Relaxed structures: Im-3m Na(110) on I4/mmm TiGa3(101)

10 cells of Na(110) on 7 of TiGa3(101), with [1-1-1] along [1-3-1]; the film is strained by +2.1% and −1.5% in the plane and −0.4% along its normal. The learned potential PET-MAD placed the film on the substrate, for up to three pairs of terminations. DFT then relaxed up to 6 Å on each side of the interface, with the rest of the substrate held and the rest of the film rigid, and the same atoms of each slab alone.

The interface (Ga84Na40Ti28), relaxed in r2SCAN+rVV10:
152
Lattice="5.6261 4.7411 0 -9.3769 14.2232 0 0 0 38.4" pbc="T T F"
Ga -1.874 3.679 7.385
Ga 1.876 3.679 7.385
Ga -3.75 8.42 7.385
Ga 0.001 8.42 7.385
Ga -5.625 13.161 7.385
Ga -1.874 13.161 7.385
Ga -3.75 17.902 7.385
Ga -0.002 2.075 8.027
Ga -1.877 6.816 8.027
Ga 1.873 6.816 8.027
Ga -7.503 11.557 8.027
Ga -3.753 11.557 8.027
Ga -0.002 11.557 8.027
Ga -5.628 16.298 8.027
Ti -0.001 4.996 8.918
Ti 3.749 4.996 8.918
Ti -5.627 9.737 8.918
Ti -1.877 9.737 8.918
Ti 1.874 9.737 8.918
Ti -7.503 14.478 8.918
Ti -3.752 14.478 8.918
Ga -1.876 2.988 9.893
Ga 1.875 2.988 9.893
Ga -3.751 7.729 9.893
Ga 0 7.729 9.893
Ga -5.626 12.47 9.893
Ga -1.876 12.47 9.893
Ga -3.751 17.211 9.893
Ga 0.002 0.995 10.672
Ga -1.873 5.736 10.672
Ga 1.877 5.736 10.672
Ga -3.749 10.477 10.672
Ga 0.002 10.477 10.672
Ga -5.624 15.218 10.672
Ga -1.873 15.218 10.672
Ga -0.001 3.771 11.54
Ga 3.75 3.771 11.54
Ga -1.876 8.512 11.54
Ga 1.874 8.512 11.54
Ga -7.502 13.253 11.54
Ga -3.752 13.253 11.54
Ga -0.001 13.253 11.54
Ti 1.875 1.774 12.395
Ti -3.751 6.515 12.395
Ti 0 6.515 12.395
Ti 3.751 6.515 12.395
Ti -5.626 11.256 12.395
Ti -1.875 11.256 12.395
Ti -3.751 15.997 12.395
Ga -1.875 4.515 13.256
Ga 1.875 4.515 13.256
Ga -3.751 9.256 13.256
Ga 0 9.256 13.256
Ga -5.626 13.997 13.256
Ga -1.875 13.997 13.256
Ga -3.751 18.738 13.256
Ga 0 2.516 14.118
Ga -1.875 7.257 14.118
Ga 1.875 7.257 14.118
Ga -7.501 11.998 14.118
Ga -3.751 11.998 14.118
Ga 0 11.998 14.118
Ga -5.626 16.739 14.118
Ga 0.005 5.278 14.985
Ga 3.752 5.287 14.989
Ga -5.625 10.024 14.982
Ga -1.882 10.026 14.987
Ga 1.868 10.019 14.99
Ga -7.511 14.764 14.994
Ga -3.753 14.758 14.99
Ti -1.879 3.27 15.849
Ti 1.882 3.268 15.839
Ti -3.745 8.006 15.829
Ti 0.001 8.007 15.832
Ti -5.629 12.754 15.845
Ti -1.878 12.751 15.844
Ti -3.745 17.489 15.832
Ga -0.009 1.265 16.729
Ga -1.874 5.988 16.709
Ga 1.88 5.996 16.724
Ga -3.756 10.739 16.72
Ga -0.015 10.74 16.715
Ga -5.633 15.475 16.715
Ga -1.869 15.471 16.715
Ga 0.015 3.921 17.587
Ga 3.77 3.918 17.579
Ga -1.869 8.648 17.578
Ga -5.607 8.654 17.574
Ga 1.863 8.652 17.604
Ga -7.508 13.392 17.605
Ga -3.749 13.386 17.614
Ga 1.878 1.96 18.54
Ga -3.745 6.681 18.5
Ga -0.016 6.677 18.528
Ga -3.75 16.15 18.498
Ga 3.703 6.721 18.598
Ga -5.663 11.439 18.56
Ga -1.917 11.455 18.568
Ti -0.005 0.03 19.24
Ti -1.867 4.737 19.226
Ti 1.926 4.737 19.227
Ti -3.726 9.48 19.215
Ti -0.033 9.51 19.232
Ti -5.636 14.234 19.241
Ti -1.823 14.206 19.225
Ga 0.019 2.849 20.104
Ga -1.882 7.535 20.145
Ga 0.057 12.26 20.099
Ga -5.543 17.027 20.122
Ga 1.718 7.63 20.177
Ga -7.597 12.283 20.171
Ga -3.859 12.306 20.173
Na 0.175 5.241 21.912
Na -3.616 5.884 21.881
Na -3.474 14.927 21.889
Na -7.423 15.77 21.942
Na 3.64 6.667 22.041
Na -1.913 11.181 21.98
Na -5.091 9.531 22.162
Na -0.343 8.315 22.493
Na -5.901 12.644 22.472
Na -4.109 18.036 22.473
Na 2.677 4.36 25.036
Na -0.058 1.99 25.141
Na -1.38 5.372 25.141
Na -2.749 8.637 25.109
Na 0.113 11.033 25.147
Na 1.576 7.681 25.22
Na -3.906 11.947 25.208
Na -1.257 14.387 25.155
Na -5.266 15.34 25.152
Na -8.013 12.953 25.36
Na 0.713 4.861 28.095
Na -3.413 5.809 28.095
Na 3.526 7.231 28.095
Na -0.6 8.179 28.095
Na -4.726 9.128 28.095
Na -1.913 11.498 28.095
Na -6.038 12.446 28.095
Na -3.225 14.817 28.095
Na -7.351 15.765 28.095
Na -4.538 18.136 28.095
Na -0.037 2.02 31.04
Na 2.776 4.391 31.04
Na -1.35 5.339 31.04
Na 1.463 7.709 31.04
Na -2.662 8.658 31.04
Na 0.151 11.028 31.04
Na -3.975 11.976 31.04
Na -8.101 12.924 31.04
Na -1.162 14.347 31.04
Na -5.288 15.295 31.04

The strained slab of Im-3m Na(110) alone (Na40), relaxed in r2SCAN+rVV10:
40
Lattice="5.6261 4.7411 0 -9.3769 14.2232 0 0 0 22.4" pbc="T T F"
Na 0.706 4.853 6.836
Na -3.402 5.811 6.811
Na 3.523 7.222 6.829
Na -0.592 8.183 6.814
Na -4.723 9.122 6.849
Na -1.914 11.502 6.841
Na -6.036 12.441 6.832
Na -3.225 14.816 6.845
Na -7.36 15.755 6.84
Na -4.542 18.123 6.829
Na -0.036 2.026 9.721
Na 2.785 4.387 9.712
Na -1.361 5.335 9.711
Na 1.456 7.703 9.709
Na -2.652 8.657 9.715
Na 0.155 11.029 9.708
Na -3.985 11.975 9.725
Na -8.105 12.92 9.713
Na -1.164 14.341 9.717
Na -5.294 15.29 9.714
Na 0.715 4.857 12.644
Na -3.41 5.805 12.644
Na 3.528 7.227 12.644
Na -0.597 8.175 12.644
Na -4.723 9.124 12.644
Na -1.91 11.494 12.644
Na -6.036 12.442 12.644
Na -3.223 14.813 12.644
Na -7.349 15.761 12.644
Na -4.536 18.132 12.644
Na -0.035 2.016 15.589
Na 2.778 4.387 15.589
Na -1.347 5.335 15.589
Na 1.466 7.705 15.589
Na -2.66 8.654 15.589
Na 0.153 11.024 15.589
Na -3.973 11.972 15.589
Na -8.099 12.921 15.589
Na -1.16 14.343 15.589
Na -5.286 15.291 15.589

The interface (Ga84Na40Ti28), relaxed in r2SCAN+rVV10:
152
Lattice="5.6261 4.7411 0 -9.3769 14.2232 0 0 0 38.4" pbc="T T F"
Ga -0.001 0.66 7.372
Ga -1.876 5.401 7.372
Ga 1.874 5.401 7.372
Ga -3.752 10.142 7.372
Ga -0.001 10.142 7.372
Ga -5.627 14.883 7.372
Ga -1.876 14.883 7.372
Ti 0 3.54 8.206
Ti 3.75 3.54 8.206
Ti -1.876 8.281 8.206
Ti 1.875 8.281 8.206
Ti -7.502 13.022 8.206
Ti -3.751 13.022 8.206
Ti 0 13.022 8.206
Ga 1.875 1.606 8.909
Ga -3.751 6.347 8.909
Ga -0.001 6.347 8.909
Ga 3.75 6.347 8.909
Ga -5.627 11.088 8.909
Ga -1.876 11.088 8.909
Ga -3.751 15.829 8.909
Ga -1.871 4.318 9.902
Ga 1.879 4.318 9.902
Ga -3.747 9.059 9.902
Ga 0.004 9.059 9.902
Ga -5.622 13.8 9.902
Ga -1.871 13.8 9.902
Ga -3.747 18.541 9.902
Ga 0.003 2.28 10.717
Ga -1.873 7.021 10.717
Ga 1.878 7.021 10.717
Ga -7.499 11.763 10.717
Ga -3.748 11.763 10.717
Ga 0.003 11.763 10.717
Ga -5.623 16.504 10.717
Ti 0 5.028 11.623
Ti 3.751 5.028 11.623
Ti -5.626 9.769 11.623
Ti -1.875 9.769 11.623
Ti 1.875 9.769 11.623
Ti -7.502 14.51 11.623
Ti -3.751 14.51 11.623
Ga -1.875 3.032 12.459
Ga 1.875 3.032 12.459
Ga -3.751 7.773 12.459
Ga 0 7.773 12.459
Ga -5.626 12.514 12.459
Ga -1.875 12.514 12.459
Ga -3.751 17.255 12.459
Ga 0 1.032 13.32
Ga -1.875 5.773 13.32
Ga 1.875 5.773 13.32
Ga -3.751 10.514 13.32
Ga 0 10.514 13.32
Ga -5.626 15.255 13.32
Ga -1.875 15.255 13.32
Ga 0 3.773 14.181
Ga 3.751 3.773 14.181
Ga -1.875 8.514 14.181
Ga 1.875 8.514 14.181
Ga -7.502 13.255 14.181
Ga -3.751 13.255 14.181
Ga 0 13.255 14.181
Ti 1.874 1.776 15.071
Ti -3.748 6.519 15.074
Ti 0.006 6.514 15.069
Ti 3.745 6.51 15.062
Ti -5.626 11.252 15.061
Ti -1.88 11.255 15.067
Ti -3.745 15.999 15.073
Ga -1.877 4.509 15.922
Ga 1.869 4.505 15.909
Ga 0.013 9.247 15.917
Ga -3.75 9.251 15.91
Ga -5.617 13.99 15.92
Ga -1.884 13.988 15.913
Ga -3.745 18.734 15.913
Ga -0.027 2.556 16.767
Ga -1.854 7.267 16.786
Ga 1.882 7.267 16.783
Ga -7.478 12.002 16.783
Ga -3.771 12.03 16.771
Ga -0.014 12.027 16.776
Ga -5.62 16.758 16.784
Ga -0.01 5.235 17.617
Ga 3.743 5.218 17.59
Ga -5.644 9.959 17.602
Ga -1.856 9.982 17.575
Ga 1.882 9.998 17.602
Ga -7.481 14.737 17.577
Ga -3.756 14.731 17.619
Ti 1.837 3.248 18.512
Ti -3.732 7.994 18.5
Ti 0.042 8.01 18.53
Ti -1.943 12.751 18.527
Ti -3.688 17.488 18.505
Ti -1.934 3.281 18.554
Ti -5.644 12.756 18.559
Ga -0.094 1.455 19.279
Ga -3.782 10.845 19.279
Ga 1.918 6.076 19.356
Ga -1.826 6.246 19.405
Ga -0.063 11.048 19.356
Ga -1.822 15.616 19.391
Ga -5.611 15.803 19.394
Ga 3.799 4.443 20.126
Ga -1.845 9.37 20.102
Ga -7.527 14.312 20.125
Ga -0.039 4.578 20.168
Ga -5.62 9.215 20.15
Ga 1.814 9.579 20.168
Ga -3.816 14.184 20.182
Na 0.536 7.24 21.882
Na -3.328 17.049 21.898
Na -3.527 7.898 22.025
Na -4.799 11.539 22.02
Na -0.7 1.502 22.236
Na 1.945 3.789 22.292
Na -0.469 10.479 22.442
Na -1.898 13.766 22.419
Na -1.994 4.715 22.483
Na -5.864 14.764 22.498
Na 2.713 6.607 25.119
Na -1.347 7.576 25.123
Na -6.822 11.836 25.124
Na -5.238 17.535 25.15
Na -5.436 8.496 25.194
Na -2.725 10.874 25.151
Na -8.105 15.154 25.206
Na -0.019 4.218 25.273
Na 1.486 9.917 25.267
Na -3.952 14.171 25.291
Na -0.791 1.371 28.097
Na 2.022 3.742 28.097
Na -2.104 4.69 28.097
Na 0.71 7.06 28.097
Na -3.416 8.009 28.097
Na -0.603 10.379 28.097
Na -4.729 11.327 28.097
Na -1.916 13.698 28.097
Na -6.042 14.646 28.097
Na -3.229 17.017 28.097
Na -0.04 4.22 31.042
Na 2.773 6.59 31.042
Na -1.353 7.538 31.042
Na -5.479 8.487 31.042
Na 1.46 9.909 31.042
Na -2.666 10.857 31.042
Na -6.792 11.805 31.042
Na -3.979 14.176 31.042
Na -8.105 15.124 31.042
Na -5.291 17.495 31.042
